Relaxed structures from a DFT study of the etch step (*Si)2(*SiF)Si• + F2(g) → (*Si)2(*SiF)SiF + F(g) (the dangling bond taking F from F2) on Si(100)-(2×1), with one F on each dimer atom

They can include metastable forms and reference structures, such as a clean host or a free molecule. Learned potentials proposed many of the starting structures, and made any amorphous part.

A slab (F9H16Si56, net moment 1 μB), relaxed in r2SCAN+rVV10 with the first 32 atoms held:
81
Lattice="10.8715 0 0 0 10.8715 0 0 0 27.5" pbc="T T F"
H 0.806 0.806 6.004
H 6.24 0.804 6
H 1.912 1.912 6.004
H 7.35 1.914 6
H 3.523 3.523 6.004
H 8.957 3.522 6
H 4.63 4.63 6.004
H 10.068 4.632 6
H 0.804 6.24 6
H 6.241 6.241 6.004
H 1.914 7.35 6
H 7.348 7.348 6.004
H 3.522 8.957 6
H 8.959 8.959 6.004
H 4.632 10.068 6
H 10.066 10.066 6.004
Si 0 0 6.927
Si 5.436 0 6.927
Si 2.718 2.718 6.927
Si 8.154 2.718 6.927
Si 0 5.436 6.927
Si 5.436 5.436 6.927
Si 2.718 8.154 6.927
Si 8.154 8.154 6.927
Si 4.077 1.359 8.286
Si 9.513 1.359 8.286
Si 1.359 4.077 8.286
Si 6.795 4.077 8.286
Si 4.077 6.795 8.286
Si 9.513 6.795 8.286
Si 1.359 9.513 8.286
Si 6.795 9.513 8.286
Si 8.134 0.022 9.643
Si 5.457 2.703 9.64
Si 10.856 2.736 9.641
Si 8.159 5.423 9.64
Si 2.699 5.458 9.643
Si 0.024 8.137 9.64
Si 5.416 8.168 9.649
Si 2.743 10.837 9.647
Si 1.367 1.354 10.923
Si 4.09 4.092 10.927
Si 6.784 6.791 10.95
Si 9.522 9.519 10.925
Si 9.501 4.076 11.047
Si 6.793 1.367 11.066
Si 1.36 6.799 11.07
Si 4.073 9.489 11.089
Si 2.733 2.731 12.237
Si 8.162 8.162 12.246
Si 0.008 0.005 12.259
Si 5.427 5.432 12.297
Si 10.842 5.454 12.433
Si 5.429 0.009 12.45
Si 8.163 2.724 12.457
Si 2.71 8.127 12.505
Si 1.333 3.967 13.611
Si 9.577 1.313 13.725
Si 4.006 1.421 13.715
Si 6.762 4.134 13.743
Si 9.451 6.862 13.729
Si 6.87 9.486 13.694
Si 1.3 9.575 13.742
Si 4.133 6.714 13.799
Si 2.209 0.518 14.937
Si 0.505 2.235 14.938
Si 7.65 5.964 14.949
Si 5.964 7.709 14.92
Si 10.361 8.666 14.937
Si 8.656 10.383 14.928
Si 5.043 3.099 14.984
Si 3.799 5.078 15.508
F 2.374 4.977 16.216
F 2.613 0.142 16.439
F 5.591 2.491 16.363
F 0.108 2.648 16.429
F 8.056 5.58 16.447
F 5.595 8.214 16.392
F 10.747 8.276 16.441
F 8.254 10.772 16.427
F 4.746 5.6 16.692
